Relaxed structures: Al0.4375Ga0.5625As/GaAs0.1875P0.8125 on GaAs(001)

Each layer is strained to the substrate's lattice, and an alloy is one quasirandom cell.

A superlattice of the two layers (Al10As29Ga38P19), relaxed in r2SCAN:
96
Lattice="7.9917 0 0 0 7.9917 0 0 0 32.9379" pbc="T T T"
Ga 4.007 4.001 0.709
Al 7.982 4.044 0.739
Al 0.002 7.944 0.725
Ga 3.995 7.987 0.696
As 2.006 4.002 2.124
As 5.987 4.004 2.143
As 2.004 7.986 2.125
As 5.988 7.983 2.124
Al 2.001 2 3.531
Ga 5.99 1.995 3.54
Ga 2.01 5.992 3.545
Ga 5.98 5.996 3.553
As 0.003 1.994 4.948
As 3.993 1.997 4.953
As 0.001 5.998 4.951
As 3.994 5.995 4.971
Al 0 0 6.367
Ga 3.998 0.003 6.375
Ga 3.998 3.993 6.372
Ga 7.99 3.997 6.361
As 1.995 0.002 7.785
As 5.997 0.003 7.786
As 1.997 3.994 7.785
As 5.995 3.992 7.786
Al 1.998 1.996 9.197
Al 5.994 1.996 9.205
Al 1.997 5.995 9.191
Ga 5.991 5.993 9.198
As 0.003 1.996 10.612
As 3.994 1.998 10.613
As 0.003 5.995 10.611
As 3.992 5.994 10.612
Al 0.004 3.996 12.019
Ga 3.994 3.997 12.031
Al 0 7.991 12.025
Ga 3.998 7.99 12.035
As 1.994 0.003 13.445
As 5.999 0.002 13.446
As 1.993 3.993 13.447
As 5.999 3.993 13.427
Ga 5.996 5.983 14.844
Al 2.001 1.996 14.865
Ga 5.992 2.008 14.857
Ga 1.996 5.995 14.858
As 4.004 5.987 16.25
As 4.001 2.006 16.271
As 7.987 2.006 16.272
As 7.984 5.986 16.27
Ga 7.941 0 17.671
Ga 3.997 4.008 17.684
Ga 7.991 3.996 17.703
Ga 4.044 7.981 17.655
P 2.008 4.005 19.017
P 5.984 4.006 19.001
As 2.006 7.983 19.017
P 5.984 7.982 19.022
Ga 5.948 2.011 20.307
Ga 5.989 5.98 20.347
Ga 2.047 2.042 20.356
Ga 2.002 5.95 20.392
P 4.013 2.013 21.689
As 7.978 2.011 21.681
P 4.01 5.979 21.688
P 7.977 5.976 21.683
Ga 4.007 3.999 23.028
Ga 7.945 7.945 23.012
Ga 4.041 7.989 22.983
Ga 7.983 4.038 23.057
P 2.003 4.004 24.354
P 5.99 4.003 24.355
As 2.003 7.985 24.354
P 5.988 7.984 24.355
Ga 1.997 2.043 25.705
Ga 5.995 2.008 25.663
Ga 2.003 5.949 25.717
Ga 5.988 5.984 25.673
P 4.01 2.013 26.997
P 7.977 2.013 27.002
P 4.011 5.979 26.999
P 7.977 5.98 27.004
Ga 7.947 0.002 28.296
Ga 4.008 4.003 28.328
Ga 7.978 3.995 28.342
Ga 4.039 7.986 28.28
P 2.007 4.002 29.64
As 2.007 7.988 29.642
P 5.984 7.987 29.642
P 5.984 4.001 29.659
Ga 2.044 2.046 30.981
Ga 5.947 1.998 30.95
Ga 2.002 5.949 31.011
Ga 5.987 5.994 30.981
P 4.003 2.006 32.323
As 7.983 2.004 32.328
P 4.002 5.987 32.318
P 7.983 5.986 32.315
